Relaxed structures: F-43m BP(110) on F-43m TaRuSb(110)

2 cells of BP(110) on 1 of TaRuSb(110), with [001] along [1-10]; the film is strained by −4.1% and −4.1% in the plane and +1.5% along its normal. The learned potential PET-MAD placed the film on the substrate, for up to three pairs of terminations. DFT then relaxed up to 6 Å on each side of the interface, with the rest of the substrate held and the rest of the film rigid, and the same atoms of each slab alone.

The interface (28 B, 28 P, 11 Ru, 11 Sb and 11 Ta atoms), relaxed in r2SCAN+rVV10:
89
Lattice="4.342 0 0 0 6.1405 0 0 0 60.48" pbc="T T F"
Sb 0.003 2.966 7.652
Ru 2.176 4.646 7.963
Ta 0.002 6.138 7.963
Ta 2.173 3.086 9.934
Ru 0 1.496 10.004
Sb 2.171 0.018 10.059
Sb 0 3.068 12.146
Ru 2.171 4.607 12.181
Ta 0.002 6.13 12.193
Sb 2.171 0 14.331
Ru 0 1.535 14.331
Ta 2.171 3.07 14.331
Ta 0 0 16.502
Sb 0 3.07 16.502
Ru 2.171 4.605 16.502
Sb 2.171 0 18.673
Ru 0 1.535 18.673
Ta 2.171 3.07 18.673
Ta 0 0 20.844
Sb 0 3.07 20.844
Ru 2.171 4.605 20.844
Sb 2.171 0 23.015
Ru 0 1.535 23.015
Ta 2.171 3.07 23.015
Ta 0.016 0.007 25.184
Sb 0.003 3.075 25.178
Ru 2.177 4.605 25.184
Sb 2.218 0.017 27.336
Ru 0.039 1.536 27.333
Ta 2.156 3.092 27.363
Sb 4.23 3.01 29.496
Ru 2.038 4.648 29.505
Ta 0.133 0.026 29.608
P 1.877 0.767 31.472
B 3.107 2.284 31.535
B 3.102 5.46 31.463
P 2.077 3.847 31.643
B 0.897 3.843 33.148
P 4.159 5.397 33.094
B 0.94 0.784 33.179
P 4.154 2.282 33.158
B 3.103 5.379 34.745
P 1.988 0.771 34.783
B 3.088 2.313 34.775
P 1.979 3.851 34.771
B 0.925 0.773 36.397
P 4.156 2.313 36.392
B 0.925 3.849 36.395
P 4.154 5.38 36.384
P 1.983 0.775 38.014
B 3.098 2.311 38.015
P 1.983 3.845 38.014
B 3.098 5.381 38.015
B 0.927 0.775 39.64
P 4.154 2.31 39.639
B 0.927 3.846 39.64
P 4.154 5.381 39.639
P 1.983 0.775 41.264
B 3.098 2.311 41.265
P 1.983 3.845 41.264
B 3.098 5.381 41.265
B 0.927 0.775 42.89
P 4.154 2.31 42.889
B 0.927 3.846 42.89
P 4.154 5.381 42.889
P 1.983 0.775 44.514
B 3.098 2.311 44.515
P 1.983 3.845 44.514
B 3.098 5.381 44.515
B 0.927 0.775 46.14
P 4.154 2.31 46.139
B 0.927 3.846 46.14
P 4.154 5.381 46.139
P 1.983 0.775 47.764
B 3.098 2.311 47.765
P 1.983 3.845 47.764
B 3.098 5.381 47.765
B 0.927 0.777 49.373
P 4.151 2.312 49.4
B 0.927 3.848 49.373
P 4.151 5.383 49.4
P 1.985 0.777 51.01
P 1.985 3.847 51.01
B 3.098 2.312 51.051
B 3.098 5.383 51.051
B 0.644 0.776 52.33
B 0.644 3.846 52.33
P 4.044 2.311 52.853
P 4.044 5.381 52.853

The strained slab of F-43m BP(110) alone (28 B and 28 P atoms), relaxed in r2SCAN+rVV10:
56
Lattice="4.342 0 0 0 6.1405 0 0 0 34.56" pbc="T T F"
P 1.879 0.777 6.49
P 1.879 3.847 6.49
B 2.832 2.312 7.021
B 2.832 5.382 7.021
B 0.95 0.777 8.315
P 4.182 2.313 8.343
B 0.951 3.848 8.315
P 4.182 5.383 8.343
P 2.01 0.777 9.953
B 3.125 2.312 9.986
P 2.01 3.848 9.953
B 3.125 5.383 9.986
B 0.957 0.777 11.589
P 4.187 2.313 11.597
B 0.958 3.848 11.589
P 4.187 5.383 11.597
P 2.014 0.777 13.215
B 3.129 2.312 13.216
P 2.014 3.847 13.215
B 3.129 5.383 13.216
B 0.958 0.777 14.841
P 4.186 2.312 14.84
B 0.958 3.847 14.841
P 4.186 5.382 14.84
P 2.014 0.777 16.465
B 3.129 2.312 16.466
P 2.014 3.847 16.465
B 3.129 5.383 16.466
B 0.958 0.777 18.091
P 4.186 2.312 18.09
B 0.958 3.847 18.091
P 4.186 5.382 18.09
P 2.014 0.777 19.715
B 3.129 2.312 19.716
P 2.014 3.847 19.715
B 3.129 5.383 19.716
B 0.958 0.777 21.341
P 4.186 2.312 21.34
B 0.958 3.847 21.341
P 4.186 5.382 21.34
P 2.014 0.777 22.965
B 3.129 2.312 22.965
P 2.014 3.847 22.965
B 3.129 5.383 22.965
B 0.959 0.779 24.574
P 4.182 2.314 24.601
B 0.959 3.849 24.574
P 4.182 5.385 24.601
P 2.016 0.779 26.211
P 2.016 3.849 26.211
B 3.129 2.314 26.252
B 3.129 5.384 26.252
B 0.675 0.778 27.531
B 0.675 3.848 27.531
P 4.075 2.313 28.054
P 4.075 5.383 28.054
